Relaxed structures from a DFT study of MeSO3H adsorbed on bare α-MoO3(010)

They can include metastable forms and reference structures, such as a clean host or a free molecule. Learned potentials proposed many of the starting structures, and made any amorphous part.

A slab (CH4Mo18O57S), relaxed in r2SCAN+rVV10 with the first 27 atoms held:
81
Lattice="11.0355 0 0 0 11.7096 0 0 0 27" pbc="T T F"
O 2.753 3.767 5
O 6.432 3.767 5
O 10.111 3.767 5
O 2.753 7.671 5
O 6.432 7.671 5
O 10.111 7.671 5
O 2.753 11.574 5
O 6.432 11.574 5
O 10.111 11.574 5
Mo 2.754 3.602 6.657
Mo 6.432 3.602 6.657
Mo 10.111 3.602 6.657
Mo 2.754 7.505 6.657
Mo 6.432 7.505 6.657
Mo 10.111 7.505 6.657
Mo 2.754 11.409 6.657
Mo 6.432 11.409 6.657
Mo 10.111 11.409 6.657
O 2.754 1.868 6.876
O 6.432 1.868 6.876
O 10.111 1.868 6.876
O 2.754 5.771 6.876
O 6.432 5.771 6.876
O 10.111 5.771 6.876
O 2.754 9.674 6.876
O 6.432 9.674 6.876
O 10.111 9.674 6.876
O 0.908 -0.001 7.203
O 8.278 -0.001 7.202
O 0.91 3.894 7.197
O 4.595 3.901 7.188
O 8.275 3.897 7.21
O 0.915 7.805 7.191
O 4.593 7.802 7.192
O 8.271 7.803 7.193
O 4.593 11.708 7.177
O 2.76 3.905 9.016
O 6.432 3.904 9.017
O 2.755 7.794 9.026
O 6.433 7.796 9.025
O 10.109 7.798 9.018
O 2.763 11.702 8.991
O 6.421 11.702 8.988
O 10.112 0.004 9.096
O 10.107 3.886 9.085
O 4.594 2.033 9.329
O 0.904 5.921 9.296
O 4.596 5.93 9.342
O 8.278 5.916 9.315
O 0.915 9.827 9.342
O 4.593 9.83 9.333
O 8.27 9.832 9.337
O 0.947 2.034 9.38
O 8.239 2.033 9.373
Mo 4.592 0.296 9.544
Mo 0.93 0.296 9.584
Mo 8.255 0.295 9.577
Mo 0.925 4.196 9.579
Mo 4.593 4.194 9.559
Mo 8.265 4.191 9.571
Mo 0.914 8.094 9.554
Mo 4.593 8.098 9.562
Mo 8.272 8.1 9.552
O 1.09 0.079 11.225
O 4.591 0.128 11.202
O 8.093 0.082 11.217
O 4.596 4.025 11.219
O 1.022 4.121 11.241
O 8.175 4.088 11.246
O 0.91 7.906 11.211
O 4.593 7.937 11.221
O 8.276 7.914 11.209
O 10.151 2.028 11.67
H 8.381 3.13 12.83
S 9.984 1.784 13.083
O 8.642 2.501 13.531
O 9.946 0.453 13.582
H 1.138 2.25 13.704
H 0.143 3.733 13.662
C 0.177 2.69 13.966
H 11.013 2.575 15.028

A slab (CH4Mo18O57S), relaxed in r2SCAN+rVV10 with the first 27 atoms held:
81
Lattice="11.0355 0 0 0 11.7096 0 0 0 27" pbc="T T F"
O 2.753 3.767 5
O 6.432 3.767 5
O 10.111 3.767 5
O 2.753 7.671 5
O 6.432 7.671 5
O 10.111 7.671 5
O 2.753 11.574 5
O 6.432 11.574 5
O 10.111 11.574 5
Mo 2.754 3.602 6.657
Mo 6.432 3.602 6.657
Mo 10.111 3.602 6.657
Mo 2.754 7.505 6.657
Mo 6.432 7.505 6.657
Mo 10.111 7.505 6.657
Mo 2.754 11.409 6.657
Mo 6.432 11.409 6.657
Mo 10.111 11.409 6.657
O 2.754 1.868 6.876
O 6.432 1.868 6.876
O 10.111 1.868 6.876
O 2.754 5.771 6.876
O 6.432 5.771 6.876
O 10.111 5.771 6.876
O 2.754 9.674 6.876
O 6.432 9.674 6.876
O 10.111 9.674 6.876
O 0.914 3.9 7.193
O 4.593 3.902 7.191
O 8.272 3.899 7.192
O 0.921 7.805 7.202
O 4.587 7.805 7.202
O 8.271 7.804 7.177
O 0.919 11.704 7.21
O 4.588 11.701 7.196
O 8.273 11.707 7.187
O 6.438 0.002 9.015
O 10.11 0.001 9.014
O 2.752 3.896 9.018
O 6.433 3.891 9.025
O 10.111 3.893 9.024
O 6.441 7.8 8.992
O 10.101 7.799 8.99
O 2.755 7.811 9.094
O 2.75 11.693 9.087
O 0.921 2.014 9.313
O 4.582 2.018 9.296
O 8.274 2.027 9.342
O 0.914 5.929 9.338
O 4.594 5.924 9.342
O 8.271 5.927 9.333
O 8.273 9.84 9.328
O 0.882 9.84 9.374
O 4.625 9.841 9.38
Mo 8.271 8.102 9.544
Mo 0.907 0.289 9.57
Mo 4.604 0.293 9.581
Mo 8.272 0.291 9.558
Mo 0.915 4.197 9.552
Mo 4.592 4.191 9.554
Mo 8.271 4.195 9.562
Mo 0.899 8.102 9.578
Mo 4.608 8.103 9.584
O 8.276 0.122 11.217
O 0.809 0.188 11.244
O 4.703 0.219 11.242
O 0.918 4.011 11.209
O 4.588 4.003 11.211
O 8.271 4.033 11.22
O 0.744 7.889 11.219
O 4.763 7.886 11.225
O 8.269 7.935 11.202
O 2.793 9.85 11.679
H 0.966 10.912 12.803
S 2.606 9.62 13.092
O 1.224 10.28 13.502
O 2.615 8.296 13.612
H 3.704 11.628 13.657
H 4.759 10.191 13.755
C 3.773 10.594 13.984
H 3.553 10.493 15.044

A slab (CH4Mo18O57S), relaxed in r2SCAN+rVV10 with the first 27 atoms held:
81
Lattice="11.0355 0 0 0 11.7096 0 0 0 27" pbc="T T F"
O 2.753 3.767 5
O 6.432 3.767 5
O 10.111 3.767 5
O 2.753 7.671 5
O 6.432 7.671 5
O 10.111 7.671 5
O 2.753 11.574 5
O 6.432 11.574 5
O 10.111 11.574 5
Mo 2.754 3.602 6.657
Mo 6.432 3.602 6.657
Mo 10.111 3.602 6.657
Mo 2.754 7.505 6.657
Mo 6.432 7.505 6.657
Mo 10.111 7.505 6.657
Mo 2.754 11.409 6.657
Mo 6.432 11.409 6.657
Mo 10.111 11.409 6.657
O 2.754 1.868 6.876
O 6.432 1.868 6.876
O 10.111 1.868 6.876
O 2.754 5.771 6.876
O 6.432 5.771 6.876
O 10.111 5.771 6.876
O 2.754 9.674 6.876
O 6.432 9.674 6.876
O 10.111 9.674 6.876
O 0.909 -0.001 7.204
O 8.276 0 7.211
O 0.91 3.895 7.198
O 4.593 3.901 7.184
O 8.276 3.895 7.2
O 0.915 7.804 7.19
O 4.593 7.804 7.192
O 8.271 7.805 7.189
O 4.594 11.706 7.182
O 2.76 3.902 9.006
O 6.425 3.902 8.999
O 2.755 7.799 9.028
O 6.431 7.801 9.029
O 10.11 7.799 9.024
O 2.761 11.7 8.999
O 6.43 11.697 9.004
O 10.107 0.004 9.075
O 10.11 3.889 9.097
O 4.596 2.023 9.325
O 0.908 5.93 9.319
O 4.594 5.936 9.347
O 8.276 5.937 9.32
O 0.911 9.826 9.319
O 4.593 9.832 9.333
O 8.274 9.829 9.327
O 0.945 2.024 9.382
O 8.241 2.015 9.375
Mo 4.593 0.29 9.549
Mo 0.928 0.289 9.571
Mo 8.261 0.286 9.567
Mo 0.926 4.2 9.587
Mo 4.593 4.199 9.552
Mo 8.259 4.207 9.575
Mo 0.914 8.094 9.558
Mo 4.593 8.098 9.566
Mo 8.272 8.095 9.561
O 1.042 0.056 11.217
O 4.593 0.129 11.209
O 8.153 0.068 11.231
O 4.594 4.015 11.208
O 1.058 4.101 11.241
O 8.121 4.088 11.227
O 0.912 7.942 11.218
O 4.592 7.945 11.225
O 8.275 7.942 11.22
O 10.145 2.084 11.681
H 8.353 0.987 12.823
S 9.976 2.307 13.096
O 8.618 1.61 13.529
H 0.1 0.329 13.645
O 9.959 3.631 13.617
H 1.117 1.795 13.729
C 0.146 1.365 13.971
H 10.975 1.46 15.035
